Relaxed surfaces of WNb4Ti3C8 (R-3m)

Miller indices refer to the conventional cell with roughly a = 6.2 Å, c = 15.3 Å. A slab's termination, or an adsorbate's site, needn't be the most stable one. Unless it was free, the lattice is the bulk crystal's, which may come from another functional.

A (01-12) slab (24 C, 12 Nb, 9 Ti and 3 W atoms), relaxed in r2SCAN with the first 16 atoms held:
48
Lattice="6.2284 0 0 0 6.237 0 0 0 25.8427" pbc="T T F"
Nb 0 0.009 11.819
Ti 3.114 0.009 11.819
C 1.589 1.569 11.797
C 4.64 1.569 11.797
Nb 0 3.127 11.819
W 3.114 3.127 11.819
C 1.589 4.685 11.84
C 4.64 4.685 11.84
Nb 1.557 1.572 14.022
Nb 4.671 1.572 14.022
C 0 3.158 14.041
C 3.114 3.162 13.999
Ti 1.557 4.691 14.022
Ti 4.671 4.691 14.022
C 0 6.219 14.045
C 3.114 6.223 14.003
C 1.521 1.548 7.394
C 4.707 1.548 7.394
C 1.519 4.704 7.357
C 4.709 4.704 7.357
Nb 3.114 0.025 7.525
Ti 0 3.107 7.531
Nb 3.114 3.132 7.536
W 0 0.005 7.599
C 0 0.042 9.582
C 3.114 0.039 9.597
C 0 3.091 9.585
C 3.114 3.086 9.616
Nb 1.559 4.663 9.641
Nb 4.669 4.663 9.641
Ti 1.562 1.589 9.654
Ti 4.667 1.589 9.654
Nb 3.114 0.029 16.198
W 0 0.096 16.204
Ti 0 3.124 16.194
Nb 3.114 3.071 16.199
C 1.527 4.697 16.244
C 4.702 4.697 16.244
C 1.525 1.587 16.256
C 4.704 1.587 16.256
Ti 1.549 1.582 18.321
Ti 4.68 1.582 18.321
Nb 1.551 4.698 18.318
Nb 4.678 4.698 18.318
C 0 3.125 18.436
C 0 0.041 18.462
C 3.114 0.042 18.458
C 3.114 3.133 18.474
